Relaxed point defects in BaGaSmSrS5 (Ima2)

Each is one defect in a periodic cell, named by the atoms that it adds and removes. Nearby atoms may have rearranged, and its site needn't be the most stable one. Unless it was free, the lattice is the bulk crystal's, which may come from another functional.

Ba in place of one Sm atom (Ba9Ga8S40Sm7Sr8, charge -1), relaxed in r2SCAN:
72
Lattice="0 -8.0438 7.9609 0 -8.0438 -7.9609 13.5225 0 0" pbc="T T T"
Sr 3.382 -9.32 -5.277
S 1.373 -6.811 -5.282
S 5.389 -6.807 -5.28
Sr 10.144 -6.759 -5.274
S 8.282 -9.306 -5.132
S 12.002 -9.308 -5.133
Ba 6.775 -12.067 -3.966
Ba 13.505 -12.064 -3.965
S 10.141 -11.912 -3.964
Ga 6.765 -8.059 -4.003
Ga 13.518 -8.063 -4.004
Ba 0.009 -4.023 -3.974
Ba 6.749 -4.025 -3.974
S 1.404 -9.321 -2.825
S 5.355 -9.319 -2.829
S 8.27 -6.961 -2.761
S 12.015 -6.959 -2.767
Sm 10.14 -9.361 -2.688
Ba 3.377 -6.798 -2.729
Sr 10.143 -13.339 -1.28
Sr 3.382 -10.759 -1.291
Sr 10.144 -5.31 -1.29
Sr 3.382 -2.742 -1.284
S 1.463 -13.332 -1.153
S 5.298 -13.333 -1.155
S 12.033 -2.751 -1.151
S 8.267 -10.782 -1.117
S 12.015 -10.782 -1.119
S 1.43 -5.239 -1.073
S 5.331 -5.239 -1.078
S 8.252 -2.753 -1.147
S 3.381 -15.931 -0.033
Ga 6.771 -12.065 -0.008
Ga 13.51 -12.062 -0.008
S 10.144 -8.179 -0.004
Ba 0.015 -8.05 0.013
Ba 6.743 -8.046 0.014
Ga 6.777 -3.986 0.046
Ga 13.505 -3.983 0.046
S 10.141 -0.141 -0.014
S 3.381 -7.957 0.133
S 8.307 -13.127 1.218
S 11.976 -13.127 1.217
S 1.508 -10.972 1.196
S 5.252 -10.974 1.194
S 8.31 -5.085 1.235
S 11.971 -5.085 1.232
Sm 3.378 -13.366 1.302
Sm 10.141 -10.747 1.293
Sm 3.377 -5.348 1.316
S 1.501 -2.883 1.256
S 5.258 -2.885 1.253
Sm 10.141 -2.703 1.298
Sr 3.381 -9.338 2.718
Sr 10.143 -6.759 2.698
S 8.235 -9.317 2.835
S 12.049 -9.321 2.837
S 1.457 -6.753 2.859
S 5.302 -6.752 2.861
S 3.379 -12.099 3.873
S 10.14 -11.911 3.979
Ga 6.767 -8.04 3.984
Ga 13.516 -8.042 3.984
S 3.38 -4.202 3.965
S 1.514 -9.123 5.208
S 5.247 -9.124 5.205
S 8.303 -6.965 5.196
S 11.981 -6.964 5.193
Sm 10.141 -9.358 5.292
Sm 3.378 -6.72 5.286
Ba 6.77 -8.044 7.95
Ba 13.509 -8.048 7.95

Sr in place of one S atom (Ba8Ga8S39Sm8Sr9, charge +2), relaxed in r2SCAN:
72
Lattice="0 -8.0438 7.9609 0 -8.0438 -7.9609 13.5225 0 0" pbc="T T T"
Sr 10.061 -6.706 -5.326
S 8.234 -9.331 -5.154
Sr 3.438 -9.496 -5.143
S 11.98 -9.318 -5.137
S 5.19 -7.124 -4.605
Ga 0.123 -7.718 -4.364
S 3.168 -4.54 -4.289
S 10.131 -11.948 -3.958
Ba 13.502 -11.948 -4.037
Ba 6.916 -3.999 -3.78
Ba 13.262 -3.943 -3.754
Ga 6.846 -8.311 -3.722
S 1.568 -8.983 -2.889
Sm 10.215 -9.28 -2.815
S 11.995 -6.96 -2.844
S 8.335 -7.002 -2.731
S 5.439 -9.467 -2.453
Sm 3.435 -6.916 -2.397
Sr 10.148 -13.354 -1.313
S 1.23 -13.309 -1.346
S 5.371 -13.249 -1.317
Sr 3.36 -2.856 -1.344
Sr 3.251 -10.835 -1.239
S 11.953 -10.649 -1.205
Sr 10.181 -5.394 -1.236
S 1.479 -5.257 -1.194
S 5.302 -5.283 -1.173
S 8.294 -2.87 -1.129
S 11.963 -2.847 -1.124
S 8.496 -10.854 -0.973
Ga 13.415 -11.901 -0.206
Ga 6.822 -11.944 -0.114
Ba 13.503 -7.978 -0.068
Ba 6.863 -0.251 -0.082
Ba 13.263 -0.243 -0.069
Ga 0.011 -4.05 0.032
Ga 6.774 -4.076 0.043
S 10.082 -0.169 -0.013
S 10.182 -8.117 0.062
Ba 6.846 -8.027 0.111
S 3.368 -7.9 0.123
S 3.331 -15.6 0.309
S 1.326 -10.82 1.119
S 1.534 -2.855 1.136
S 5.223 -2.919 1.15
S 12.04 -13.11 1.171
S 5.352 -10.799 1.173
Sm 10.257 -10.564 1.312
S 8.266 -5.163 1.266
S 12.038 -5.125 1.268
Sm 4.742 -13.488 1.418
S 7.614 -13.513 1.353
Sm 3.365 -5.336 1.357
Sm 10.149 -2.761 1.374
Sr 1.49 -13.739 1.605
Sr 3.306 -9.388 2.695
Sr 10.161 -6.737 2.753
S 8.23 -9.336 2.89
S 12.061 -9.309 2.924
S 1.476 -6.76 2.884
S 5.242 -6.772 2.89
S 10.08 -11.926 3.883
Ga 6.723 -8.055 3.995
Ga 0.015 -8.004 4.03
S 3.347 -4.183 3.962
Ba 6.795 -4.073 3.963
S 5.17 -9.164 5.207
S 8.263 -7.003 5.228
S 11.942 -7.03 5.243
Sm 10.091 -9.354 5.27
S 1.535 -9.124 5.261
Sm 3.324 -6.65 5.312

Sr in place of one S atom (Ba8Ga8S39Sm8Sr9, charge +4), loosely relaxed in r2SCAN:
72
Lattice="0 -8.0438 7.9609 0 -8.0438 -7.9609 13.5225 0 0" pbc="T T T"
Ba 6.932 -8.061 -7.905
S 2.728 -7.77 -7.345
Sr 10.199 -6.774 -5.259
Sr 3.655 -9.479 -5.17
S 12.16 -9.277 -5.189
Sr 0.692 -7.021 -5.189
S 8.264 -9.31 -5.126
S 5.279 -6.734 -5.073
S 2.518 -5.016 -4.32
S 10.135 -11.894 -3.972
Ga 6.799 -7.987 -4.02
Ba 6.956 -4.055 -3.958
Ga 12.992 -8.992 -3.081
S 1.701 -8.862 -3.051
S 8.324 -6.933 -2.776
S 12.181 -6.912 -2.83
S 5.395 -9.151 -2.698
Sm 9.844 -9.395 -2.643
Sm 3.65 -6.784 -2.493
S 12.322 -10.568 -1.52
Sr 10.14 -13.366 -1.302
S 1.536 -13.251 -1.273
Sr 3.399 -10.687 -1.343
Sr 10.209 -5.378 -1.266
S 5.318 -5.065 -1.324
S 8.314 -2.728 -1.163
S 5.328 -13.47 -1.124
S 1.614 -5.229 -1.068
S 12.014 -2.821 -1.103
Sr 3.311 -2.616 -1.122
S 8.24 -10.868 -1.046
Ga 0.148 -11.929 -0.12
Ga 6.832 -3.983 -0.054
S 10.153 -8.267 -0.034
S 3.496 -7.863 0.035
Ga 0.07 -4.021 0.049
S 10.199 -0.141 0.008
Ga 6.752 -12.17 0.072
Ba 6.828 -7.997 0.063
Ba 0.084 -7.87 0.128
Sm 3.48 -13.276 1.124
S 12.13 -13.021 1.09
S 1.587 -10.807 1.112
S 5.324 -2.875 1.139
S 8.337 -13.201 1.248
S 8.291 -5.119 1.17
S 12.028 -5.147 1.205
S 5.271 -11.023 1.291
Sm 3.418 -5.272 1.286
S 1.555 -2.942 1.321
Sm 10.172 -2.74 1.342
Sm 10.033 -10.718 1.404
Sr 3.451 -9.221 2.63
S 12.036 -9.21 2.739
Sr 10.111 -6.749 2.666
S 1.557 -6.768 2.816
S 5.32 -6.753 2.842
S 8.203 -9.306 2.89
Ba 0.027 -4.194 3.843
Ga 0.017 -8.011 3.915
S 10.188 -11.913 3.969
S 3.478 -4.159 3.957
Ba 6.829 -4.065 3.974
Ba 13.325 -11.668 4.112
Ga 6.72 -8.039 4.066
S 1.572 -9.123 5.117
S 11.991 -6.903 5.085
Sm 3.417 -6.608 5.149
S 8.3 -6.975 5.222
Sm 10.102 -9.333 5.283
S 5.137 -9.08 5.267
Ba 13.323 -8.156 7.556

Sr in place of one S atom (Ba8Ga8S39Sm8Sr9, charge -2), loosely relaxed in r2SCAN:
72
Lattice="0 -8.0438 7.9609 0 -8.0438 -7.9609 13.5225 0 0" pbc="T T T"
Sr 10.305 -6.87 -5.227
S 8.39 -9.465 -5.132
Sr 3.324 -9.402 -5.132
S 12.057 -9.371 -5.076
S 4.135 -6.663 -4.763
Ga 6.651 -7.774 -4.628
Ga 0.257 -7.738 -4.287
Ba 13.513 -11.956 -3.955
Ba 6.725 -11.941 -3.992
S 10.169 -12.016 -3.909
Ba 6.93 -4.099 -3.938
S 2.786 -4.144 -3.679
Ba 13.267 -3.842 -3.731
S 5.34 -9.047 -2.948
S 8.242 -6.967 -2.937
Sm 10.061 -9.374 -2.753
S 12.054 -6.985 -2.785
S 1.489 -9.102 -2.711
Sm 3.254 -6.847 -2.318
S 5.1 -13.275 -1.694
S 1.319 -13.214 -1.324
Sr 3.442 -10.837 -1.258
Sr 10.119 -5.406 -1.322
Sr 10.195 -13.337 -1.237
S 5.25 -5.235 -1.172
S 8.299 -2.952 -1.175
Sr 3.299 -2.704 -1.232
S 8.205 -10.807 -1.136
S 11.839 -10.826 -0.989
S 11.985 -2.828 -1.049
S 1.424 -5.427 -0.835
Ba 6.75 -8.075 -0.163
Ga 7.196 -12.616 -0.099
S 10.052 -8.102 -0.057
Ba 7.118 -0.402 -0.089
S 3.199 -15.896 0.034
Ga 13.456 -12.006 -0.036
Ba 13.413 -8.076 -0.009
Ga 6.728 -4.071 0.048
S 10.17 -0.191 -0.015
Ba 13.416 -0.159 -0.04
Ga 13.471 -4.06 0.134
S 3.509 -8.038 0.16
Sm 5.098 -14.097 0.885
S 1.321 -10.716 1.141
S 5.236 -2.866 1.189
S 1.457 -2.831 1.191
S 5.245 -11.437 1.281
Sm 10.062 -10.506 1.337
S 8.207 -5.18 1.268
S 11.95 -5.179 1.292
S 12.512 -13.46 1.401
S 8.951 -12.907 1.41
Sm 3.352 -5.351 1.359
Sm 10.212 -2.793 1.411
Sr 1.956 -13.553 1.819
Sr 3.438 -9.614 2.749
S 8.124 -9.268 2.835
S 1.393 -6.719 2.794
Sr 10.063 -6.73 2.763
S 11.973 -9.213 2.861
S 5.21 -6.819 2.86
S 3.248 -4.132 3.835
Ga 6.678 -8.004 4.043
Ga 13.495 -7.957 3.974
S 10.168 -11.782 4.067
S 5.249 -9.26 5.218
S 1.441 -9.103 5.181
S 11.943 -7 5.25
Sm 3.23 -6.681 5.192
Sm 10.135 -9.329 5.299
S 8.274 -7.001 5.254

Sr in place of one S atom (Ba8Ga8S39Sm8Sr9, charge +3, atomic moments summing to 0.6 μB), loosely relaxed in r2SCAN:
72
Lattice="0 -8.0438 7.9609 0 -8.0438 -7.9609 13.5225 0 0" pbc="T T T"
Ba 6.93 -8.049 -7.923
S 2.864 -7.82 -7.48
S 12.143 -9.229 -5.332
Sr 10.212 -6.772 -5.261
Sr 0.753 -7.149 -5.204
Sr 3.654 -9.481 -5.147
S 8.272 -9.317 -5.118
S 5.294 -6.737 -5.079
S 2.52 -5.109 -4.345
S 10.188 -11.88 -3.967
Ga 6.807 -7.993 -4.017
Ba 6.974 -4.044 -3.981
Ga 12.816 -8.925 -3.118
S 1.596 -8.922 -2.99
S 12.236 -6.74 -2.919
S 8.329 -6.929 -2.781
S 5.368 -9.129 -2.693
Sm 9.912 -9.416 -2.633
Sm 3.635 -6.792 -2.475
Sr 10.182 -13.37 -1.265
S 1.548 -13.213 -1.288
Sr 3.363 -10.684 -1.331
Sr 10.224 -5.342 -1.311
S 5.302 -5.053 -1.313
S 8.301 -2.734 -1.21
S 5.349 -13.456 -1.139
S 8.183 -10.806 -1.079
S 1.634 -5.17 -1.057
S 12.02 -2.81 -1.13
Sr 3.317 -2.517 -1.069
S 11.981 -10.905 -0.943
S 10.158 -8.172 -0.063
Ga 6.833 -3.971 -0.061
S 10.153 -0.153 -0.051
Ba 6.831 -7.958 0.041
S 3.47 -7.859 0.045
Ga 0.098 -12.092 0.05
Ga 6.762 -12.142 0.06
Ba 0.052 -7.918 0.073
Ga 0.071 -3.991 0.058
Sm 3.484 -13.291 1.099
S 1.589 -10.853 1.14
S 8.376 -13.163 1.216
S 8.299 -5.092 1.171
S 12.038 -5.125 1.205
S 5.34 -2.862 1.158
S 12.393 -13.474 1.3
S 5.257 -11.044 1.3
Sm 10.078 -10.651 1.298
Sm 3.408 -5.251 1.293
Sm 10.186 -2.71 1.316
S 1.539 -2.911 1.36
Sr 3.438 -9.21 2.621
S 12.039 -9.216 2.746
Sr 10.126 -6.722 2.658
S 8.2 -9.27 2.835
S 1.531 -6.712 2.814
S 5.309 -6.736 2.826
S 10.183 -11.864 3.903
Ga 0.024 -8.001 3.893
Ba 13.5 -4.099 3.941
Ga 6.734 -8.01 4.03
S 3.496 -4.148 3.968
Ba 6.841 -4.05 3.98
Ba 13.341 -11.742 4.073
S 1.579 -9.131 5.074
S 11.998 -6.903 5.077
Sm 10.104 -9.32 5.235
S 5.16 -9.076 5.236
S 8.304 -6.935 5.19
Sm 3.405 -6.606 5.17
Ba 13.332 -8.139 7.548

Sr in place of one S atom (Ba8Ga8S39Sm8Sr9, charge +1, atomic moments summing to 0.5 μB), loosely relaxed in r2SCAN:
72
Lattice="0 -8.0438 7.9609 0 -8.0438 -7.9609 13.5225 0 0" pbc="T T T"
Sr 10.063 -6.7 -5.321
Sr 3.418 -9.499 -5.135
S 8.232 -9.328 -5.144
S 11.995 -9.292 -5.138
S 5.135 -7.131 -4.606
Ga 0.17 -7.695 -4.351
S 3.208 -4.475 -4.212
S 10.138 -11.94 -3.965
Ba 13.503 -11.936 -4.034
Ba 6.874 -4.007 -3.811
Ba 13.281 -3.942 -3.776
Ga 6.81 -8.299 -3.731
S 1.552 -9.018 -2.856
Sm 10.213 -9.27 -2.813
S 12.003 -6.95 -2.848
S 8.319 -7.004 -2.73
S 5.438 -9.492 -2.45
Sm 3.405 -6.912 -2.41
S 1.169 -13.319 -1.37
S 5.459 -13.3 -1.365
Sr 3.358 -2.857 -1.361
Sr 10.143 -13.356 -1.3
Sr 3.265 -10.887 -1.157
S 11.927 -10.673 -1.196
Sr 10.175 -5.386 -1.246
S 1.465 -5.261 -1.183
S 5.296 -5.298 -1.16
S 8.281 -2.869 -1.137
S 11.965 -2.836 -1.129
S 8.498 -10.85 -0.991
Ga 13.41 -11.903 -0.182
Ga 6.83 -11.944 -0.108
Ba 13.493 -7.979 -0.068
Ba 6.863 -0.238 -0.074
Ba 13.288 -0.215 -0.064
Ga 6.765 -4.079 0.041
Ga -0.001 -4.046 0.031
S 10.087 -0.169 -0.01
S 10.181 -8.117 0.055
Ba 6.83 -8.038 0.102
S 3.361 -7.894 0.125
S 3.333 -15.684 0.237
S 1.252 -10.748 1.14
S 1.528 -2.863 1.138
S 12.062 -13.132 1.191
S 5.397 -10.779 1.184
S 5.219 -2.927 1.159
Sm 4.751 -13.524 1.347
S 7.689 -13.488 1.337
Sm 10.24 -10.584 1.307
S 8.272 -5.156 1.259
S 12.022 -5.115 1.266
Sm 3.361 -5.346 1.371
Sm 10.153 -2.745 1.374
Sr 1.623 -13.667 1.573
Sr 3.314 -9.419 2.702
Sr 10.155 -6.741 2.748
S 8.243 -9.329 2.888
S 12.029 -9.303 2.927
S 1.457 -6.756 2.885
S 5.253 -6.771 2.886
S 10.074 -11.928 3.89
Ga 6.728 -8.052 3.992
Ga 0.003 -8.007 4.026
S 3.341 -4.184 3.978
Ba 6.795 -4.064 3.953
S 5.194 -9.174 5.206
S 8.281 -7.01 5.221
S 11.925 -7.037 5.241
Sm 10.089 -9.358 5.268
S 1.513 -9.136 5.253
Sm 3.327 -6.642 5.359

Sr in place of one Sm atom (Ba8Ga8S40Sm7Sr9, charge -1), relaxed in r2SCAN:
72
Lattice="0 -8.0438 7.9609 0 -8.0438 -7.9609 13.5225 0 0" pbc="T T T"
Ba 6.761 -8.043 -7.959
Sr 3.382 -9.308 -5.265
Sr 10.144 -6.759 -5.272
S 1.406 -6.805 -5.238
S 5.356 -6.799 -5.237
S 8.267 -9.304 -5.124
S 12.015 -9.306 -5.125
S 3.38 -4.097 -4.052
Ba 6.758 -12.05 -3.966
Ba 0.001 -12.048 -3.966
S 10.141 -11.911 -3.971
Ga 0.001 -8.05 -3.991
Ga 6.758 -8.046 -3.99
Ba 0.02 -4.032 -3.972
Ba 6.739 -4.034 -3.971
S 1.449 -9.252 -2.807
S 5.308 -9.25 -2.811
S 8.277 -6.958 -2.759
S 12.007 -6.955 -2.765
Sm 10.14 -9.358 -2.684
Sr 3.378 -6.762 -2.697
Sr 10.143 -13.344 -1.287
Sr 3.381 -10.757 -1.289
Sr 10.144 -5.307 -1.285
Sr 3.381 -2.754 -1.295
S 1.463 -13.331 -1.153
S 5.298 -13.332 -1.155
S 8.261 -10.784 -1.126
S 12.022 -10.784 -1.127
S 1.459 -5.268 -1.106
S 5.3 -5.268 -1.11
S 8.244 -2.755 -1.145
S 12.041 -2.751 -1.146
S 3.381 -15.93 -0.027
Ga 6.771 -12.066 -0.009
Ga 13.511 -12.063 -0.008
S 10.144 -8.186 -0.004
Ba 0.026 -8.048 0.004
Ba 6.732 -8.044 0.003
Ga 0.003 -4.007 0.018
Ga 6.757 -4.01 0.018
S 10.141 -0.149 -0.01
Ba 13.52 -0.003 0.002
S 3.381 -7.941 0.084
S 8.305 -13.131 1.215
S 11.979 -13.132 1.214
S 1.508 -10.976 1.202
S 5.252 -10.977 1.2
S 8.295 -5.088 1.229
S 11.987 -5.087 1.227
S 1.515 -2.902 1.236
S 5.245 -2.903 1.233
Sm 3.377 -13.371 1.321
Sm 10.141 -10.744 1.299
Sm 3.378 -5.356 1.297
Sm 10.141 -2.702 1.304
Sr 3.381 -9.344 2.706
Sr 10.144 -6.76 2.693
S 8.233 -9.321 2.836
S 12.051 -9.325 2.838
S 1.462 -6.758 2.854
S 5.297 -6.756 2.855
S 10.141 -11.914 3.979
Ga 6.765 -8.041 3.981
Ga 13.518 -8.044 3.981
S 3.38 -4.195 3.964
S 1.518 -9.123 5.206
S 5.243 -9.124 5.202
S 8.298 -6.968 5.197
S 11.986 -6.966 5.194
Sm 10.141 -9.363 5.288
Sm 3.378 -6.718 5.287

Sr in place of one Ga atom (Ba8Ga7S40Sm8Sr9, charge -1), loosely relaxed in r2SCAN:
72
Lattice="0 -8.0438 7.9609 0 -8.0438 -7.9609 13.5225 0 0" pbc="T T T"
Ba 6.76 -8.042 -7.96
Sr 10.097 -6.806 -5.257
S 11.668 -9.524 -5.234
Sr 3.434 -9.279 -5.246
S 8.159 -9.344 -5.162
S 5.359 -6.741 -5.154
S 1.824 -6.557 -5.226
Sr 0.011 -8.08 -4.169
Ba 6.764 -12.07 -3.952
S 10.031 -12.019 -3.958
Ga 6.761 -8.045 -3.986
S 3.486 -4.07 -3.954
Ba 6.758 -4.02 -3.953
S 5.271 -9.117 -2.75
S 8.252 -6.966 -2.756
Sm 10.114 -9.366 -2.685
Sm 3.406 -6.719 -2.681
S 1.808 -9.115 -2.582
S 11.741 -6.964 -2.616
Sr 10.133 -13.377 -1.277
Sr 3.478 -10.829 -1.272
Sr 10.06 -5.273 -1.28
Sr 3.389 -2.707 -1.273
S 1.49 -13.333 -1.164
S 5.359 -13.335 -1.185
S 12.051 -10.845 -1.154
S 8.165 -2.759 -1.186
S 12.032 -2.756 -1.168
S 8.254 -10.798 -1.138
S 5.264 -5.286 -1.137
S 1.482 -5.228 -1.13
S 10.097 -0.164 -0.052
S 3.425 -15.924 -0.042
Ga 0.024 -12.083 0.015
Ga 6.797 -12.063 0
Ba 0.003 -8.042 -0.022
Ba 6.761 -8.042 0.018
Ga 6.723 -4.025 -0.001
Ga 13.499 -3.99 0.026
S 10.092 -8.258 0.061
S 3.44 -7.824 0.075
S 12.054 -13.219 1.244
S 8.308 -13.149 1.223
S 1.548 -10.959 1.201
S 5.313 -10.921 1.21
S 8.206 -5.173 1.206
S 11.972 -5.129 1.196
S 5.212 -2.938 1.224
Sm 9.991 -2.791 1.25
Sm 3.521 -13.303 1.259
Sm 10.132 -10.763 1.317
Sm 3.385 -5.324 1.325
S 1.454 -2.845 1.268
Sr 3.404 -9.319 2.693
Sr 10.119 -6.771 2.69
S 12.057 -9.331 2.833
S 1.463 -6.763 2.834
S 8.236 -9.344 2.871
S 5.285 -6.738 2.882
Ba 0.062 -12.029 3.998
S 10.145 -11.91 3.966
Ga 6.761 -8.043 3.976
Ga 13.521 -8.048 3.958
S 3.372 -4.176 3.969
Ba 13.447 -4.078 3.997
S 1.52 -9.126 5.187
S 5.232 -9.096 5.204
S 8.29 -6.993 5.204
S 11.999 -6.959 5.177
Sm 10.118 -9.369 5.28
Sm 3.401 -6.72 5.284
Ba 13.515 -8.042 7.891

Sm in place of one S atom (Ba8Ga8S39Sm9Sr8, charge +1), loosely relaxed in r2SCAN:
72
Lattice="0 -8.0438 7.9609 0 -8.0438 -7.9609 13.5225 0 0" pbc="T T T"
Sr 3.275 -9.423 -5.322
Sr 10.123 -6.735 -5.281
S 8.156 -9.298 -5.208
S 1.491 -6.804 -5.248
S 5.18 -6.758 -5.203
S 12.002 -9.231 -5.071
Ba 6.816 -12.014 -3.959
S 10.088 -11.832 -3.97
Ga 0.025 -7.994 -3.957
Ga 6.733 -7.995 -4.026
S 3.326 -12.106 -3.905
S 8.382 -7.006 -2.872
S 5.279 -9.177 -2.821
S 12.086 -6.818 -2.762
Sm 10.133 -9.324 -2.71
S 1.549 -9.062 -2.744
Sm 3.506 -6.822 -2.606
Sm 1.189 -2.583 -1.65
S 5.768 -5.433 -1.51
Sr 10.166 -13.311 -1.382
Sr 4.251 -3.019 -1.38
Sr 10.136 -5.267 -1.284
Sr 3.388 -10.714 -1.244
S 12.085 -10.732 -1.225
S 12.006 -2.415 -1.237
S 8.18 -10.783 -1.148
S 8.205 -2.7 -1.114
S 2.152 -5.208 -1.043
S 5.147 -13.407 -0.906
S 1.593 -13.328 -0.92
Ga 0.02 -11.972 -0.058
S 10.153 -8.152 -0.093
Ga 13.356 -4.375 -0.103
Ba 6.912 -16.004 0.013
Ga 6.722 -12.057 0.026
Ba 6.819 -8.043 -0.012
S 3.501 -7.907 0.016
Ga 6.848 -4.147 0.017
S 10.045 -0.063 0.021
Ba 0.005 -8.021 0.051
Ba 13.203 -15.8 0.151
S 11.911 -13.052 1.095
S 8.294 -13.153 1.158
S 1.438 -10.81 1.232
Sm 10.12 -10.659 1.235
S 5.251 -10.956 1.325
S 8.349 -5.124 1.266
S 1.354 -3.056 1.272
S 5.272 -3.088 1.256
Sm 10.1 -2.654 1.325
S 11.8 -4.987 1.352
Sm 3.275 -13.071 1.541
Sm 3.242 -5.329 1.465
Sr 3.42 -9.193 2.65
S 11.954 -9.262 2.72
Sr 10.171 -6.829 2.705
S 8.206 -9.264 2.773
S 5.335 -6.612 2.794
S 1.537 -6.912 3.069
Ba 13.172 -12.134 3.694
Ba 6.995 -12.072 3.868
Ga 6.787 -7.932 3.893
S 10.086 -11.891 3.953
Ba 13.448 -4.083 3.984
S 3.002 -11.853 4.082
Ga 0.124 -8.547 4.28
S 5.228 -8.884 5.149
S 12.056 -6.987 5.142
S 8.274 -6.881 5.172
Sm 3.443 -6.561 5.227
Sm 10.097 -9.258 5.275
S 2.664 -8.556 7.177

Sm in place of one S atom (Ba8Ga8S39Sm9Sr8, charge +3), relaxed in r2SCAN:
72
Lattice="0 -8.0438 7.9609 0 -8.0438 -7.9609 13.5225 0 0" pbc="T T T"
Sr 10.069 -6.706 -5.32
Sr 3.459 -9.494 -5.105
S 8.253 -9.331 -5.148
S 12.002 -9.31 -5.137
S 5.239 -7.094 -4.591
Ga 0.126 -7.696 -4.399
S 2.994 -4.73 -4.422
Ba 13.492 -11.956 -4.035
S 10.153 -11.94 -3.949
Ba 6.97 -4.011 -3.782
Ga 6.87 -8.314 -3.713
Ba 13.259 -3.929 -3.736
S 1.549 -8.954 -2.913
S 12.028 -6.948 -2.858
Sm 10.228 -9.275 -2.825
S 8.355 -7.003 -2.723
S 5.422 -9.449 -2.455
Sm 3.451 -6.939 -2.391
Sr 10.131 -13.361 -1.292
S 1.256 -13.325 -1.302
S 5.368 -13.286 -1.31
Sr 3.249 -10.837 -1.237
Sr 10.193 -5.391 -1.238
S 1.521 -5.224 -1.186
S 5.273 -5.232 -1.197
Sr 3.355 -2.778 -1.247
S 11.908 -10.663 -1.129
S 8.305 -2.872 -1.139
S 11.958 -2.859 -1.119
S 8.469 -10.826 -1.001
Ga 13.402 -11.912 -0.21
Ga 6.816 -11.93 -0.129
Ba 13.496 -7.964 -0.064
Ba 13.242 -0.274 -0.087
Ba 6.917 -0.249 -0.081
Ga 6.769 -4.06 0.033
Ga 0.025 -4.047 0.036
S 10.083 -0.177 -0.017
S 10.175 -8.103 0.061
Ba 6.841 -8.008 0.11
S 3.348 -7.917 0.124
S 3.177 -15.563 0.421
S 12.18 -13.261 1.186
S 1.346 -10.923 1.154
S 5.342 -10.823 1.2
S 5.238 -2.889 1.164
S 1.525 -2.848 1.177
S 7.674 -13.488 1.312
Sm 10.205 -10.521 1.313
Sm 3.352 -5.327 1.347
S 8.256 -5.153 1.26
S 12.05 -5.134 1.261
Sm 4.784 -13.506 1.401
Sm 10.157 -2.766 1.376
Sm 1.462 -13.768 1.564
Sr 3.303 -9.355 2.681
Sr 10.158 -6.717 2.755
S 8.208 -9.327 2.887
S 12.069 -9.308 2.901
S 1.474 -6.75 2.882
S 5.231 -6.767 2.88
S 10.099 -11.919 3.855
Ga 0.008 -8.004 4.025
Ga 6.708 -8.045 4.004
S 3.341 -4.179 3.969
Ba 6.808 -4.068 3.963
S 5.15 -9.152 5.212
S 1.543 -9.131 5.238
S 8.261 -6.996 5.22
S 11.944 -7.022 5.24
Sm 10.094 -9.35 5.26
Sm 3.327 -6.636 5.251

Sm in place of one S atom (Ba8Ga8S39Sm9Sr8, charge +5), loosely relaxed in r2SCAN:
72
Lattice="0 -8.0438 7.9609 0 -8.0438 -7.9609 13.5225 0 0" pbc="T T T"
Ba 6.973 -8.063 -7.929
S 2.355 -7.651 -6.912
Sr 10.191 -6.769 -5.268
Sr 3.662 -9.503 -5.162
S 12.21 -9.275 -5.168
S 8.26 -9.299 -5.136
S 5.268 -6.724 -5.111
Sm 0.642 -7.006 -5.002
S 2.386 -5.109 -4.29
S 10.154 -11.858 -3.977
Ga 6.79 -7.968 -4.041
Ba 6.989 -4.054 -3.976
S 1.667 -8.87 -3.059
Ga 12.953 -9.085 -3.006
S 12.164 -6.975 -2.788
S 8.318 -6.918 -2.795
S 5.396 -9.144 -2.714
Sm 9.806 -9.388 -2.643
Sm 3.668 -6.819 -2.473
S 12.306 -10.679 -1.417
S 1.625 -13.263 -1.303
Sr 10.167 -13.342 -1.306
Sr 3.423 -10.693 -1.342
Sr 10.2 -5.358 -1.275
S 5.347 -5.096 -1.346
Sr 3.321 -2.752 -1.26
S 8.32 -2.727 -1.211
S 5.297 -13.516 -1.082
S 8.194 -10.85 -1.06
S 1.6 -5.298 -1.078
S 11.999 -2.835 -1.111
Ga 0.22 -12.037 -0.066
S 10.146 -8.241 -0.052
Ga 6.837 -3.951 -0.076
Ba 6.831 -7.972 0.049
S 3.503 -7.885 0.019
Ga 0.078 -4.034 0.02
S 10.192 -0.14 -0.001
Ga 6.736 -12.185 0.069
Ba 0.072 -7.883 0.154
S 5.296 -2.819 1.044
S 1.615 -10.821 1.13
S 12.392 -13.295 1.237
Sm 3.449 -13.239 1.151
S 8.381 -13.165 1.219
S 8.292 -5.079 1.162
S 12.037 -5.138 1.199
S 1.603 -2.959 1.241
S 5.28 -11.028 1.315
Sm 3.424 -5.266 1.252
Sm 10.184 -2.729 1.33
Sm 9.976 -10.641 1.386
Sr 3.473 -9.195 2.61
S 12.026 -9.17 2.73
Sr 10.112 -6.707 2.668
S 1.569 -6.759 2.785
S 5.346 -6.733 2.798
S 8.198 -9.279 2.883
Ba 0.059 -4.193 3.815
S 10.206 -11.897 3.926
Ga 0.03 -7.985 3.914
S 3.51 -4.135 3.921
Ba 6.844 -4.045 3.95
Ba 13.288 -11.587 4.095
Ga 6.72 -8.008 4.063
S 1.598 -9.082 5.124
S 12.008 -6.864 5.07
Sm 3.454 -6.575 5.056
S 8.305 -6.941 5.21
Sm 10.102 -9.31 5.265
S 5.13 -9.049 5.256
Ba 13.278 -8.162 7.554
